Relaxed surfaces of WTi4C5 (C2/m)

Miller indices refer to the conventional cell with roughly a = 10.2 Å, b = 3.1 Å, c = 7.5 Å, beta = 119.5°. A slab's termination, or an adsorbate's site, needn't be the most stable one. Unless it was free, the lattice is the bulk crystal's, which may come from another functional.

A (31-2) slab with C3Ti4W beyond the crystal's formula (C23Ti20W5), relaxed in r2SCAN:
48
Lattice="6.827 0 0 -0.0123 6.8486 0 0 0 23.4392" pbc="T T F"
C 4.107 1.35 7.336
C 1.342 2.746 7.33
C 5.512 4.145 7.328
C 2.67 5.492 7.327
Ti 2.13 0.739 7.468
Ti 6.081 2.162 7.48
Ti 3.423 3.441 7.485
Ti 4.678 6.133 7.475
W 0.739 4.67 7.565
C 2.035 0.686 9.529
C 6.143 2.038 9.532
C 3.417 3.423 9.546
C 0.686 4.798 9.532
C 4.784 6.165 9.532
Ti 4.08 1.365 9.581
Ti 1.389 2.733 9.599
Ti 5.439 4.097 9.619
Ti 2.754 5.489 9.607
W 6.821 0.036 9.68
Ti 2.076 0.689 11.723
C 4.101 1.366 11.716
W 6.141 2.049 11.72
C 1.355 2.733 11.723
Ti 3.38 3.409 11.716
C 5.454 4.104 11.731
Ti 0.699 4.788 11.706
C 2.722 5.473 11.72
Ti 4.745 6.159 11.733
C -0.011 6.842 11.708
Ti 0.017 0.001 13.82
Ti 4.067 1.366 13.841
W 5.462 4.062 13.759
Ti 2.689 5.457 13.832
C 2.039 0.675 13.893
C 6.139 2.06 13.907
Ti 1.376 2.734 13.858
C 3.421 3.412 13.911
C 0.659 4.782 13.907
C 4.758 6.149 13.907
W 4.705 6.277 15.875
Ti 2.033 0.657 15.954
Ti 6.202 1.936 15.959
Ti 3.326 3.359 15.971
Ti 0.766 4.814 15.964
C 4.114 1.352 16.109
C 1.349 2.748 16.103
C 2.774 5.455 16.112
C 6.759 6.802 16.111
